Crystal record: CsLiCdF4 (P4/mmm)

CsLiCdF4 was derived from CsLiMgF4 (P4/mmm; itself a randomly generated crystal) by replacing Mg by Cd.

How was it computed?
We optimised the atoms and lattice with plane-wave PBE, keeping the symmetry. We then ran the hybrid HSE06 on the result. For comparison we relaxed it with the machine-learned potential SevenNet-l3i5 and r2SCAN.

Computing times, on virtual CPUs of a shared Intel Xeon (Granite Rapids) server
Method | k-points | One run
PBE | 10×10×6 | 22 s on 1 CPU
r2SCAN | 10×10×6 | 2.1 min on 1 CPU
HSE06 | 6×6×3 | 2.4 min on 2 CPUs
SevenNet-l3i5 | n/a | under 1 s on 1 CPU
One run is the wall time to compute the 7-atom cell from scratch, at fixed geometry with those k-points, plus any analysis of its bands, orbitals and charges, which differs between methods.

A machine-learned potential finds that this structure, once disturbed, distorts and gains at least 170 meV per atom. The HSE06 k-mesh misses a band edge, which was reached by a step of 0.08 eV along the PBE bands.

What does the calculation predict?
Property | Method and value
Band gap (eV) | PBE gives 3.18, HSE06 gives 4.97, r2SCAN gives 3.77
Formation energy (eV/atom) | PBE gives −2.334, SevenNet-l3i5 gives −2.381, r2SCAN gives −2.551
Volume per atom (Å³) | PBE gives 20.90, SevenNet-l3i5 gives 21.07, r2SCAN gives 19.67
Harmonic-mean electron mass (m_e) | PBE gives 0.582, r2SCAN gives 0.582
Harmonic-mean hole mass (m_e) | PBE gives 1.63, r2SCAN gives 1.52
Highest TO phonon at Γ (cm⁻¹) | PBE gives 461, SevenNet-l3i5 gives 445, r2SCAN gives 512

In PBE the gap is indirect; the valence edge is mainly F p and Cd d; the conduction edge is mainly Cd s and F p.

What is known of its stability?
At 0 K, PBE finds it unstable against strain.

Where are the atoms?
Tetragonal, P4/mmm (No. 123), with a = 4.396 Å, c = 7.571 Å
Li 1c (1/2, 1/2, 0)
F 2f (0, 1/2, 0), 2g (0, 0, 0.290)
Cd 1a (0, 0, 0)
Cs 1d (1/2, 1/2, 1/2)

Cd has 6 F at 2.19 to 2.20 Å.